Relaxed structures from a DFT study of these cases:
- bulk polar (Pca21) HfO2; stress-free
- bulk hcp Ru; stress-free
- a shorted capacitor of polar (Pca21) HfO2 (111) between Ru(0001) electrodes; 6 cation planes thick, hcp Ru strained to fit the film, abrupt single-domain model

They can include metastable forms, forms that only their symmetry keeps from distorting, and reference structures, such as a clean host or a free molecule. Many lattices were held, and may come from another functional. Learned potentials proposed many of the starting structures, and made any amorphous part.

A periodic stack of film and electrode (24 Hf, 48 O and 42 Ru atoms), relaxed in r2SCAN+rVV10 with its third lattice vector free:
114
Lattice="-3.4706 6.1986 0 -7.2375 0 0 1.0846 -1.309 30.8221" pbc="T T T"
Hf -8.888 3.207 0.134
O -3.483 1.977 0.463
O -6.881 2.919 0.936
O -8.984 5.37 0.908
O -0.635 0.417 1.684
O -4.548 3.747 1.874
O -3.309 -0.012 2.034
O -1.828 3.2 2.241
Hf -3.53 2.034 2.718
O -5.445 1.161 2.752
Hf -7.246 2.091 2.85
Hf -8.611 5.256 2.955
Hf -5.123 5.321 3.046
O -6.891 4.086 3.459
O -1.744 1.21 3.778
O -3.184 5.075 3.843
O -4.085 2.547 4.595
O -8.014 5.824 4.895
O -6.801 2.101 5.011
O -5.304 5.313 5.178
O -8.923 3.28 5.638
Hf -6.979 4.124 5.684
Hf -3.487 4.204 5.786
Hf -1.382 1.167 5.869
Hf -5.125 1.245 5.977
O -6.899 -0.002 6.391
O -5.199 3.322 6.714
O -3.185 1.005 6.782
O -7.554 4.64 7.556
O -8.018 1.746 7.817
O -3.028 4.208 7.937
O -5.309 1.223 8.108
O -5.16 5.395 8.546
Hf -6.989 0.038 8.618
Hf -3.493 0.112 8.723
Hf -4.853 3.287 8.803
Hf -8.595 3.356 8.916
O -3.135 2.106 9.329
O -6.651 3.113 9.73
O -8.683 5.434 9.662
O -0.345 0.563 10.487
O -4.226 3.895 10.71
O -3.03 0.089 10.869
O -8.77 3.343 11.057
O -5.162 1.29 11.494
Hf -3.222 2.146 11.52
Hf -6.974 2.209 11.65
Hf -8.308 5.379 11.753
Hf -4.821 5.45 11.882
O -6.565 4.202 12.303
O -1.484 1.345 12.601
O -2.878 5.299 12.687
O -3.897 2.812 13.279
O -4.154 -0.198 13.661
O -6.559 2.183 13.783
O -4.993 5.492 14.069
O -8.595 3.502 14.347
Hf -6.699 4.253 14.506
Hf -3.218 4.281 14.597
Hf -1.049 1.305 14.674
Hf -4.857 1.366 14.705
O -6.504 0.117 15.244
O -2.934 1.623 15.356
O -4.987 3.384 15.407
Ru -5.891 0.378 17.318
Ru -3.112 1.339 17.388
Ru -7.821 2.273 17.429
Ru -5.217 3.17 17.429
Ru -7.264 4.867 17.406
Ru -1.162 -0.436 17.456
Ru -2.555 4.01 17.48
Ru -4.742 1.613 19.413
Ru -2.715 -0.158 19.463
Ru -7.332 0.752 19.458
Ru -2.114 2.499 19.488
Ru -6.768 3.414 19.489
Ru -4.138 4.278 19.487
Ru -8.774 5.172 19.485
Ru -1.157 -0.434 21.572
Ru -5.784 0.461 21.565
Ru -3.197 1.332 21.56
Ru -7.812 2.224 21.577
Ru -5.205 3.094 21.571
Ru -2.599 3.986 21.581
Ru -7.235 4.877 21.588
Ru -2.687 -0.152 23.7
Ru -7.342 0.733 23.717
Ru -4.729 1.613 23.705
Ru -2.119 2.51 23.727
Ru -6.756 3.374 23.725
Ru -4.14 4.274 23.73
Ru -8.787 5.151 23.719
Ru -5.791 0.448 25.804
Ru -3.179 1.331 25.803
Ru -5.179 3.088 25.836
Ru -7.211 4.878 25.805
Ru -1.16 -0.451 25.86
Ru -7.833 2.195 25.853
Ru -2.599 3.99 25.882
Ru -5.208 -0.955 27.849
Ru -2.687 -0.179 27.836
Ru -4.694 1.614 27.812
Ru -6.724 3.361 27.811
Ru -0.084 0.674 27.87
Ru -2.165 2.496 27.923
Ru -4.209 4.244 27.949
O -6.71 3.137 29.78
O 0.023 0.297 29.917
O -4.499 -0.233 29.988
O -2.193 2.847 30.043
O -4.363 3.989 30.384
Hf -4.057 1.86 30.705
Hf -2.423 4.85 30.655
Hf -6.223 4.866 30.748

A periodic stack of film and electrode (24 Hf, 47 O and 42 Ru atoms), relaxed in r2SCAN+rVV10 with its third lattice vector free:
113
Lattice="-3.4706 6.1986 0 -7.2375 0 0 1.2433 -1.153 30.7526" pbc="T T T"
Hf -8.778 3.181 0.05
O -3.324 2.086 0.575
O -6.888 2.916 0.859
O -0.456 0.335 1.609
O -4.612 3.716 1.929
O -3.303 0.017 2.022
O -9.03 3.487 2.114
Hf -3.454 2.102 2.687
O -5.375 1.191 2.784
Hf -7.143 2.15 2.769
Hf -8.504 5.359 3.038
Hf -5.061 5.381 2.973
O -6.844 4.121 3.458
O -1.641 1.337 3.656
O -3.13 5.133 3.831
O -4 2.58 4.593
O -7.969 5.85 4.909
O -6.728 2.15 4.985
O -5.259 5.401 5.12
O -8.854 3.339 5.607
Hf -6.894 4.157 5.667
Hf -3.419 4.268 5.75
Hf -1.315 1.236 5.821
Hf -5.061 1.317 5.972
O -6.841 0.059 6.364
O -3.116 1.055 6.749
O -5.133 3.39 6.685
O -7.485 4.695 7.528
O -7.956 1.807 7.767
O -2.962 4.267 7.904
O -5.243 1.289 8.082
O -5.093 5.451 8.518
Hf -6.927 0.096 8.587
Hf -3.427 0.167 8.695
Hf -4.783 3.35 8.786
Hf -8.529 3.415 8.886
O -3.065 2.163 9.295
O -8.619 5.492 9.627
O -6.586 3.17 9.695
O -0.283 0.625 10.451
O -4.156 3.957 10.677
O -2.964 0.145 10.834
O -8.702 3.402 11.025
O -5.095 1.35 11.452
Hf -3.154 2.203 11.491
Hf -6.908 2.267 11.621
Hf -8.242 5.438 11.723
Hf -4.756 5.509 11.856
O -6.496 4.26 12.268
O -1.418 1.402 12.566
O -2.812 5.364 12.651
O -3.834 2.876 13.239
O -4.082 -0.133 13.621
O -6.49 2.238 13.747
O -4.924 5.553 14.037
O -8.526 3.565 14.296
Hf -6.633 4.315 14.477
Hf -0.979 1.369 14.644
Hf -3.149 4.337 14.565
Hf -4.79 1.425 14.674
O -6.437 0.174 15.213
O -2.866 1.702 15.311
O -4.92 3.444 15.368
Ru -5.805 0.451 17.282
Ru -3.025 1.417 17.346
Ru -1.074 -0.356 17.417
Ru -7.735 2.349 17.386
Ru -5.129 3.247 17.392
Ru -2.475 4.082 17.439
Ru -7.182 4.945 17.363
Ru -2.626 -0.078 19.421
Ru -7.246 0.83 19.418
Ru -4.654 1.692 19.373
Ru -2.028 2.578 19.445
Ru -6.682 3.493 19.447
Ru -4.049 4.357 19.446
Ru -8.687 5.251 19.445
Ru -1.07 -0.353 21.532
Ru -5.701 0.541 21.529
Ru -3.107 1.411 21.52
Ru -7.726 2.302 21.534
Ru -5.12 3.177 21.532
Ru -2.517 4.065 21.547
Ru -7.147 4.959 21.547
Ru -2.612 -0.062 23.669
Ru -0.023 0.827 23.685
Ru -4.648 1.707 23.664
Ru -2.028 2.59 23.686
Ru -6.674 3.45 23.686
Ru -4.072 4.353 23.692
Ru -8.706 5.24 23.676
Ru -7.129 4.952 25.745
Ru -1.075 -0.366 25.805
Ru -5.698 0.541 25.755
Ru -3.109 1.433 25.76
Ru -7.74 2.289 25.84
Ru -5.133 3.167 25.805
Ru -2.521 4.063 25.803
Ru -5.181 -0.92 27.74
Ru -2.651 -0.055 27.778
Ru -4.637 1.654 27.81
Ru 0.011 0.731 27.856
Ru -2.061 2.592 27.905
Ru -6.671 3.487 27.874
Ru -4.104 4.287 27.885
O -0.139 0.249 29.916
O -6.757 3.652 29.988
O -1.988 3.016 30.091
O -4.161 3.993 30.188
Hf -2.214 -0.869 30.322
Hf -9.443 5.034 30.373
O -4.204 -0.198 30.66
Hf -3.817 1.936 30.663
